Relaxed surfaces of Ce3CdAlS7 (P63)

Miller indices refer to the conventional cell with roughly a = 10.2 Å, c = 6.1 Å. A slab's termination, or an adsorbate's site, needn't be the most stable one. Unless it was free, the lattice is the bulk crystal's, which may come from another functional.

A (10-11) slab (6 Al, 6 Cd, 18 Ce and 42 S atoms, net moment 16 μB), relaxed in r2SCAN with the first 35 atoms held:
72
Lattice="10.1477 0 0 5.0738 10.7574 0 0 0 31.2911" pbc="T T F"
S 6.843 7.722 12.098
Ce 10.627 2.759 12.23
Cd 5.074 9.758 12.672
Al 5.074 2.718 12.858
S 6.684 4.301 12.878
S 8.378 0.931 13.095
S 3.159 3.87 13.183
S 9.843 9.099 13.288
S 2.039 0.55 13.364
Ce 4.595 6.295 13.531
Al 10.148 6.901 13.703
S 5.379 1.592 14.791
S 12.063 6.821 14.897
Ce 12.103 9.781 14.867
S 10.417 3.428 15.13
S 4.804 8.804 15.132
Cd 10.148 0.79 15.206
S 8.538 6.389 15.201
Ce 7.713 9.103 15.345
Ce 7.508 3.528 15.484
Ce 3.119 2.851 15.962
S 5.074 5.005 16.097
S 8.109 0.924 16.897
S 10.148 9.187 16.942
S 1.769 0.543 17.167
Ce 10.627 6.337 17.298
Cd 10.148 2.579 17.74
Al 5.074 6.296 17.927
S 6.684 7.879 17.947
S 8.378 4.509 18.163
S 13.307 7.448 18.251
S 4.769 1.92 18.357
S 2.039 4.128 18.433
Ce 14.743 9.873 18.599
Al 10.148 10.479 18.771
S 6.689 0.907 7.741
S 3.119 0.276 8.124
Al 10.19 10.247 8.122
S 9.669 5.753 8.209
Cd 4.371 8.492 8.585
Ce 4.592 2.7 8.733
Al 10.012 3.77 8.902
S 4.898 5.343 9.497
S 1.893 3.384 9.602
S 10.545 8.763 9.657
Ce 12.191 6.356 9.895
S 8.394 2.89 10.046
S 0.371 0.079 10.295
Ce 7.559 5.617 10.481
Ce 12.787 10.72 10.469
Ce 8.105 10.039 11.042
S 5.112 1.376 11.075
S 10.178 5.616 11.844
S 13.224 8.118 11.782
S 5.292 5.164 19.903
S 12.061 10.379 19.963
S 10.307 7.083 20.061
S 8.364 10.029 20.104
S 9.972 1.606 20.171
Ce 6.986 2.668 20.197
Ce 2.804 2.131 20.397
Cd 10.168 4.311 20.523
Ce 7.346 7.173 20.658
Ce 13.092 6.649 20.934
S 4.975 8.535 21.036
S 5.045 1.723 22.007
S 2.079 4.246 22.043
S 8.143 4.67 22.01
Ce 10.295 9.676 22.068
Cd 9.957 6.323 22.949
S 8.234 8.216 23.054
S 12 7.794 23.186

A (10-11) slab (6 Al, 6 Cd, 18 Ce and 42 S atoms, net moment 16 μB), relaxed in r2SCAN with the first 30 atoms held:
72
Lattice="10.1477 0 0 5.0738 10.7574 0 0 0 30.7406" pbc="T T F"
S 5.074 1.427 12.014
S 13.183 8.103 12.814
S 10.148 5.609 12.858
S 6.843 7.722 13.083
Ce 10.627 2.759 13.215
Cd 5.074 9.758 13.657
Al 5.074 2.718 13.843
S 6.684 4.301 13.863
S 8.378 0.931 14.08
S 3.159 3.87 14.168
S 2.039 0.55 14.349
S 9.843 9.099 14.273
Ce 4.595 6.295 14.516
Al 10.148 6.901 14.688
S 5.379 1.592 15.776
S 12.063 6.821 15.882
Ce 12.103 9.781 15.852
S 10.417 3.428 16.115
S 4.804 8.804 16.117
Cd 10.148 0.79 16.191
S 8.538 6.389 16.186
Ce 7.713 9.103 16.33
Ce 7.508 3.528 16.469
Ce 3.119 2.851 16.947
S 5.074 5.005 17.082
S 8.109 0.924 17.882
S 10.148 9.187 17.927
S 1.769 0.543 18.152
Ce 10.627 6.337 18.283
Cd 10.148 2.579 18.725
S 10.246 1.936 7.771
S 6.503 4.391 8.294
Cd 5.255 6.399 8.455
Ce 5.636 10.198 8.518
S 6.798 0.822 8.777
S 13.684 8.128 8.806
S 3.262 0.435 8.88
Al 10.258 10.207 9.066
S 9.906 5.515 9.201
Al 10.177 3.296 9.491
Ce 4.69 2.885 9.648
S 7.189 8.022 9.572
S 1.967 3.317 10.725
S 10.546 8.794 10.689
Ce 12.067 6.226 10.795
Ce 7.703 5.519 11.049
S 8.574 2.837 11.092
Cd 5.032 7.945 11.1
S 0.331 0.034 11.191
S 4.694 5.308 11.21
Ce 7.565 0.079 11.443
Ce 8.155 9.915 11.891
Al 5.05 6.279 18.883
S 6.668 7.833 18.896
S 13.29 7.515 19.015
S 8.347 4.476 19.07
S 4.92 1.806 19.324
S 2.072 4.125 19.283
Ce 14.751 9.857 19.798
Al 10.231 10.334 19.917
Ce 2.607 1.756 20.801
Ce 7.271 2.573 20.794
S 5.189 5.087 20.809
S 10.361 6.814 21.12
S 12.154 10.366 21.066
S 10.002 1.63 21.197
S 8.438 9.939 21.254
Ce 7.416 6.881 21.409
Ce 13.123 6.685 21.598
Cd 10.336 4.371 22.144
S 5.061 8.353 22.133
S 7.908 4.407 22.787
